Relaxed structures from a DFT study of RuO4 adsorbed on 4H-SiC(0001), with one OH on each top Si atom

They can include metastable forms and reference structures, such as a clean host or a free molecule. Learned potentials proposed many of the starting structures, and made any amorphous part.

A slab (C48H24O16RuSi48), relaxed in r2SCAN+rVV10 with the first 36 atoms held:
137
Lattice="10.6518 0 0 -5.3259 9.2248 0 0 0 28" pbc="T T F"
H 0 0 5
H 5.326 0 5
H 2.663 1.538 5
H 7.989 1.538 5
H 0 3.075 5
H 5.326 3.075 5
H -2.663 4.613 5
H 2.663 4.613 5
H 0 6.15 5
H 5.326 6.15 5
H -2.663 7.688 5
H 2.663 7.688 5
C 0 0 6.098
C 5.326 0 6.098
C 2.663 1.537 6.098
C 7.989 1.537 6.098
C 0 3.075 6.098
C 5.326 3.075 6.098
C -2.663 4.612 6.098
C 2.663 4.612 6.098
C 0 6.15 6.098
C 5.326 6.15 6.098
C -2.663 7.687 6.098
C 2.663 7.687 6.098
Si 3.551 0 6.729
Si 8.877 0 6.729
Si 0.888 1.537 6.729
Si 6.213 1.537 6.729
Si -1.775 3.075 6.729
Si 3.551 3.075 6.729
Si 0.888 4.612 6.729
Si 6.213 4.612 6.729
Si -1.775 6.15 6.729
Si 3.551 6.15 6.729
Si -4.438 7.687 6.729
Si 0.888 7.687 6.729
C 3.551 0.002 8.617
C 8.877 0.001 8.617
C 0.888 1.537 8.617
C 6.214 1.536 8.617
C -1.775 3.076 8.617
C 3.551 3.076 8.616
C 0.888 4.611 8.617
C 6.214 4.611 8.617
C -1.775 6.151 8.617
C 3.551 6.151 8.617
C -4.438 7.686 8.617
C 0.888 7.686 8.617
Si 2.663 1.539 9.246
Si 7.989 1.539 9.246
Si 0 3.074 9.248
Si 5.326 3.073 9.245
Si -2.662 4.614 9.246
Si 2.663 4.614 9.246
Si 0 6.148 9.247
Si 5.326 6.148 9.246
Si -2.663 7.689 9.246
Si 2.663 7.689 9.245
Si -5.326 9.224 9.246
Si 0 9.223 9.246
C 2.663 1.542 11.13
C 7.99 1.542 11.129
C 0 3.072 11.132
C 5.326 3.071 11.128
C -2.662 4.617 11.13
C 2.664 4.616 11.128
C 0 6.145 11.131
C 5.326 6.146 11.128
C -2.662 7.692 11.129
C 2.664 7.692 11.128
C 0 9.221 11.129
C 5.327 9.221 11.13
Si 1.776 0.007 11.765
Si 7.101 0.006 11.763
Si 4.438 1.532 11.763
Si 9.765 1.532 11.766
Si 1.775 3.082 11.766
Si 7.101 3.081 11.762
Si -0.888 4.607 11.77
Si 4.439 4.606 11.763
Si -3.55 6.157 11.762
Si 1.777 6.156 11.763
Si -0.887 7.682 11.764
Si 4.439 7.682 11.763
C 1.782 0.017 13.657
C 7.106 0.015 13.653
C 4.444 1.522 13.654
C 9.771 1.522 13.658
C 1.78 3.093 13.658
C 7.107 3.09 13.652
C -0.883 4.598 13.669
C 4.445 4.596 13.654
C -3.545 6.168 13.652
C 1.784 6.166 13.651
C -0.882 7.672 13.656
C 4.444 7.672 13.655
Si 2.676 1.558 14.266
Si 8 1.555 14.261
Si 0.012 3.056 14.273
Si 5.339 3.056 14.264
Si -2.656 4.631 14.265
Si 2.677 4.633 14.265
Si 0.017 6.136 14.266
Si 5.338 6.132 14.26
Si -2.65 7.707 14.264
Si 2.676 7.706 14.264
Si -5.313 9.206 14.267
Si 0.012 9.208 14.265
O 2.78 1.633 15.914
O 8.101 1.624 15.907
O 0.125 2.981 15.921
O 5.441 2.984 15.912
O -2.624 4.713 15.919
O 2.783 4.71 15.912
O 0.176 6.094 15.907
O 5.453 6.056 15.909
O -2.54 7.776 15.913
O 2.787 7.783 15.911
O -5.208 9.13 15.915
O 0.114 9.144 15.914
H 1.982 2.003 16.325
H 7.303 1.98 16.326
H 4.639 2.625 16.325
H 1.99 5.091 16.322
H 7.198 5.097 16.257
H 4.666 5.681 16.334
H -3.341 8.129 16.332
H 1.982 8.126 16.329
H -0.692 8.799 16.329
H 4.64 8.777 16.328
H -0.658 2.606 16.355
H -0.622 5.891 16.416
O -1.687 2.97 18.381
O -1.255 5.704 18.413
O 6.82 4.706 18.548
Ru -2.225 4.447 18.98
O -2.125 4.411 20.657

A slab (C48H24O16RuSi48), relaxed in r2SCAN+rVV10 with the first 36 atoms held:
137
Lattice="10.6518 0 0 -5.3259 9.2248 0 0 0 28" pbc="T T F"
H 0 0 5
H 5.326 0 5
H 2.663 1.538 5
H 7.989 1.538 5
H 0 3.075 5
H 5.326 3.075 5
H -2.663 4.613 5
H 2.663 4.613 5
H 0 6.15 5
H 5.326 6.15 5
H -2.663 7.688 5
H 2.663 7.688 5
C 0 0 6.098
C 5.326 0 6.098
C 2.663 1.537 6.098
C 7.989 1.537 6.098
C 0 3.075 6.098
C 5.326 3.075 6.098
C -2.663 4.612 6.098
C 2.663 4.612 6.098
C 0 6.15 6.098
C 5.326 6.15 6.098
C -2.663 7.687 6.098
C 2.663 7.687 6.098
Si 3.551 0 6.729
Si 8.877 0 6.729
Si 0.888 1.537 6.729
Si 6.213 1.537 6.729
Si -1.775 3.075 6.729
Si 3.551 3.075 6.729
Si 0.888 4.612 6.729
Si 6.213 4.612 6.729
Si -1.775 6.15 6.729
Si 3.551 6.15 6.729
Si -4.438 7.687 6.729
Si 0.888 7.687 6.729
C 3.551 0.001 8.617
C 8.877 0.001 8.616
C 0.888 1.537 8.617
C 6.214 1.536 8.617
C -1.775 3.076 8.617
C 3.551 3.076 8.617
C 0.888 4.611 8.617
C 6.214 4.611 8.617
C -1.775 6.151 8.617
C 3.551 6.151 8.616
C -4.438 7.686 8.616
C 0.888 7.686 8.617
Si 2.663 1.539 9.246
Si 7.989 1.539 9.245
Si 0 3.074 9.247
Si 5.326 3.073 9.246
Si -2.662 4.614 9.246
Si 2.663 4.614 9.246
Si 0 6.148 9.247
Si 5.326 6.148 9.245
Si -2.662 7.689 9.246
Si 2.663 7.689 9.245
Si -5.325 9.223 9.245
Si 0 9.223 9.246
C 2.663 1.542 11.13
C 7.989 1.541 11.128
C 0 3.071 11.13
C 5.326 3.07 11.129
C -2.663 4.616 11.13
C 2.664 4.616 11.128
C 0 6.145 11.131
C 5.326 6.145 11.128
C -2.662 7.692 11.129
C 2.663 7.692 11.128
C 0 9.22 11.13
C 5.327 9.22 11.128
Si 1.776 0.006 11.764
Si 7.101 0.006 11.763
Si 4.438 1.531 11.765
Si 9.765 1.531 11.762
Si 1.776 3.082 11.765
Si 7.101 3.08 11.763
Si -0.888 4.606 11.768
Si 4.439 4.605 11.763
Si -3.55 6.157 11.761
Si 1.776 6.156 11.763
Si -0.887 7.681 11.766
Si 4.438 7.681 11.761
C 1.781 0.016 13.657
C 7.106 0.016 13.655
C 4.443 1.52 13.656
C 9.771 1.52 13.651
C 1.78 3.093 13.658
C 7.106 3.089 13.654
C -0.885 4.596 13.665
C 4.445 4.595 13.654
C -3.546 6.168 13.65
C 1.782 6.166 13.652
C -0.882 7.67 13.658
C 4.443 7.671 13.652
Si 2.675 1.557 14.266
Si 8.003 1.556 14.261
Si 0.011 3.053 14.267
Si 5.338 3.055 14.267
Si -2.658 4.631 14.263
Si 2.677 4.633 14.266
Si 0.015 6.131 14.267
Si 5.337 6.131 14.257
Si -2.651 7.706 14.265
Si 2.675 7.706 14.263
Si -5.314 9.204 14.264
Si 0.013 9.206 14.266
O 2.779 1.632 15.915
O 8.131 1.627 15.906
O 0.103 2.97 15.917
O 5.436 2.984 15.915
O -2.623 4.721 15.917
O 2.782 4.71 15.913
O 0.158 6.065 15.911
O 5.452 6.063 15.905
O -2.546 7.773 15.915
O 2.784 7.782 15.911
O -5.215 9.129 15.912
O 0.118 9.133 15.914
H 1.983 2.002 16.328
H -0.676 2.544 16.309
H 4.642 2.608 16.326
H 1.991 5.095 16.323
H 7.232 5.173 16.253
H 4.67 5.681 16.334
H -3.349 8.119 16.335
H 1.984 8.137 16.328
H -0.68 8.771 16.33
H 4.638 8.762 16.321
H 7.352 1.988 16.357
H -0.599 5.685 16.381
O -0.886 4.785 18.397
O 7.742 2.904 18.492
O 7.124 5.595 18.535
Ru -2.414 4.426 19.012
O -2.328 4.418 20.691

A slab (C48H24O16RuSi48), relaxed in r2SCAN+rVV10 with the first 36 atoms held:
137
Lattice="10.6518 0 0 -5.3259 9.2248 0 0 0 28" pbc="T T F"
H 0 0 5
H 5.326 0 5
H 2.663 1.538 5
H 7.989 1.538 5
H 0 3.075 5
H 5.326 3.075 5
H -2.663 4.613 5
H 2.663 4.613 5
H 0 6.15 5
H 5.326 6.15 5
H -2.663 7.688 5
H 2.663 7.688 5
C 0 0 6.098
C 5.326 0 6.098
C 2.663 1.537 6.098
C 7.989 1.537 6.098
C 0 3.075 6.098
C 5.326 3.075 6.098
C -2.663 4.612 6.098
C 2.663 4.612 6.098
C 0 6.15 6.098
C 5.326 6.15 6.098
C -2.663 7.687 6.098
C 2.663 7.687 6.098
Si 3.551 0 6.729
Si 8.877 0 6.729
Si 0.888 1.537 6.729
Si 6.213 1.537 6.729
Si -1.775 3.075 6.729
Si 3.551 3.075 6.729
Si 0.888 4.612 6.729
Si 6.213 4.612 6.729
Si -1.775 6.15 6.729
Si 3.551 6.15 6.729
Si -4.438 7.687 6.729
Si 0.888 7.687 6.729
C 3.551 0.001 8.617
C 8.877 0.001 8.616
C 0.888 1.536 8.617
C 6.214 1.536 8.617
C -1.775 3.076 8.617
C 3.551 3.076 8.617
C 0.888 4.611 8.617
C 6.214 4.611 8.617
C -1.775 6.151 8.616
C 3.551 6.151 8.617
C -4.438 7.686 8.617
C 0.888 7.686 8.617
Si 2.663 1.539 9.246
Si 7.989 1.539 9.246
Si 0 3.073 9.246
Si 5.326 3.073 9.246
Si -2.663 4.614 9.246
Si 2.663 4.614 9.246
Si 0 6.148 9.246
Si 5.326 6.148 9.246
Si -2.663 7.688 9.246
Si 2.663 7.689 9.246
Si -5.326 9.223 9.246
Si 0 9.223 9.246
C 2.663 1.542 11.13
C 7.989 1.542 11.129
C 0.001 3.07 11.129
C 5.326 3.071 11.129
C -2.663 4.617 11.129
C 2.663 4.616 11.13
C 0 6.146 11.129
C 5.326 6.145 11.13
C -2.663 7.691 11.128
C 2.664 7.692 11.129
C 0 9.221 11.13
C 5.326 9.22 11.128
Si 1.776 0.005 11.762
Si 7.101 0.006 11.764
Si 4.439 1.532 11.765
Si 9.764 1.531 11.764
Si 1.775 3.081 11.766
Si 7.102 3.081 11.764
Si -0.887 4.606 11.764
Si 4.439 4.606 11.765
Si -3.55 6.155 11.764
Si 1.776 6.156 11.763
Si -0.888 7.681 11.764
Si 4.439 7.681 11.764
C 1.781 0.014 13.652
C 7.107 0.017 13.656
C 4.445 1.522 13.658
C 9.77 1.521 13.655
C 1.781 3.09 13.659
C 7.108 3.091 13.655
C -0.882 4.596 13.654
C 4.444 4.595 13.657
C -3.545 6.165 13.655
C 1.781 6.167 13.652
C -0.882 7.671 13.656
C 4.444 7.67 13.657
Si 2.676 1.552 14.262
Si 8.002 1.556 14.264
Si 0.011 3.057 14.267
Si 5.34 3.056 14.266
Si -2.65 4.631 14.265
Si 2.674 4.632 14.263
Si 0.013 6.131 14.263
Si 5.338 6.13 14.266
Si -2.651 7.704 14.265
Si 2.675 7.707 14.265
Si -5.313 9.206 14.261
Si 0.013 9.206 14.267
O 2.781 1.597 15.91
O 8.106 1.631 15.913
O 0.097 2.986 15.915
O 5.466 2.992 15.912
O -2.544 4.704 15.913
O 2.764 4.723 15.913
O 0.129 6.06 15.909
O 5.442 6.059 15.915
O -2.549 7.772 15.913
O 2.777 7.78 15.913
O -5.196 9.139 15.911
O 0.121 9.129 15.914
H 1.934 1.77 16.348
H 7.308 1.998 16.325
H -0.704 2.616 16.319
H 1.98 5.145 16.304
H 7.307 5.06 16.328
H -0.654 5.681 16.338
H 4.644 5.695 16.329
H -3.354 8.119 16.328
H 1.976 8.14 16.325
H -0.683 8.779 16.329
H 4.654 8.797 16.337
H 4.671 2.685 16.372
O 1.37 2.034 18.46
O 3.79 3.349 18.461
O 1.437 4.788 18.519
Ru 2.207 3.381 19.03
O 2.224 3.346 20.712
